Relaxed structures: MgSe/MgSe0.8125Te0.1875 on ZnTe(001)

Each layer is strained to the substrate's lattice, and an alloy is one quasirandom cell.

A superlattice of the two layers (Mg48Se44Te4), relaxed in r2SCAN:
96
Lattice="8.6083 0 0 0 8.6083 0 0 0 34.8629" pbc="T T T"
Mg 0 0.009 0.694
Mg 0 4.292 0.694
Mg 4.304 0.113 0.752
Mg 4.304 4.189 0.752
Se 2.137 0.021 2.153
Se 6.471 0.021 2.153
Se 2.137 4.279 2.152
Se 6.471 4.279 2.152
Mg 2.133 2.15 3.605
Mg 6.474 2.15 3.605
Mg 2.155 6.454 3.556
Mg 6.453 6.454 3.556
Se 0 2.15 5.04
Se 4.304 2.15 5.005
Se 0 6.454 4.987
Se 4.304 6.454 4.988
Mg 0 4.315 6.436
Mg 4.304 4.307 6.426
Mg 0 8.593 6.436
Mg 4.304 8.601 6.426
Se 2.154 4.306 7.856
Se 6.453 4.306 7.856
Se 2.154 8.603 7.857
Se 6.454 8.603 7.857
Mg 2.151 2.15 9.281
Mg 6.457 2.15 9.281
Mg 2.152 6.454 9.286
Mg 6.456 6.454 9.286
Se 0 2.15 10.711
Se 4.304 2.15 10.708
Se 0 6.454 10.712
Se 4.304 6.454 10.708
Mg 0 4.303 12.141
Mg 4.304 4.304 12.134
Mg 0 8.606 12.141
Mg 4.304 8.604 12.134
Se 2.156 4.308 13.565
Se 6.452 4.308 13.565
Se 2.156 8.601 13.565
Se 6.452 8.601 13.565
Mg 2.171 2.15 14.984
Mg 6.437 2.15 14.984
Mg 2.161 6.454 15.004
Mg 6.446 6.454 15.004
Se 0 2.151 16.377
Se 4.304 2.15 16.432
Se 0 6.455 16.431
Se 4.304 6.454 16.447
Mg 0 0.026 17.823
Mg 0 4.277 17.822
Mg 4.304 0.002 17.87
Mg 4.304 4.299 17.87
Se 2.136 0.028 19.276
Se 6.472 0.028 19.276
Se 2.136 4.273 19.276
Se 6.472 4.273 19.276
Mg 2.053 6.454 20.653
Mg 6.555 6.454 20.653
Mg 2.158 2.15 20.765
Mg 6.451 2.15 20.765
Se 0 2.151 22.187
Se 4.304 2.152 22.234
Se 0 6.455 22.192
Te 4.304 6.456 22.235
Mg 0 0.005 23.622
Mg 0 4.297 23.622
Mg 4.304 0.108 23.804
Mg 4.304 4.195 23.804
Se 2.087 0.016 25.144
Se 6.521 0.016 25.145
Se 2.087 4.287 25.145
Se 6.521 4.287 25.145
Mg 2.022 2.152 26.594
Mg 6.586 2.152 26.594
Mg 2.037 6.457 26.57
Mg 6.573 6.457 26.57
Te 4.304 2.149 28.149
Te 4.305 6.453 28.147
Se 0 2.15 28.158
Se 0 6.454 28.153
Mg 0 0.01 29.6
Mg 0 4.291 29.6
Mg 4.304 4.303 29.855
Mg 4.304 8.603 29.855
Se 2.073 0.022 31.156
Se 6.535 0.022 31.156
Se 2.073 4.277 31.156
Se 6.535 4.277 31.156
Mg 2.004 6.453 32.538
Mg 6.604 6.453 32.538
Mg 2.114 2.149 32.639
Mg 6.495 2.149 32.639
Se 4.304 2.151 34.04
Te 4.304 6.455 34.047
Se 0 2.15 34.117
Se 0 6.455 34.133
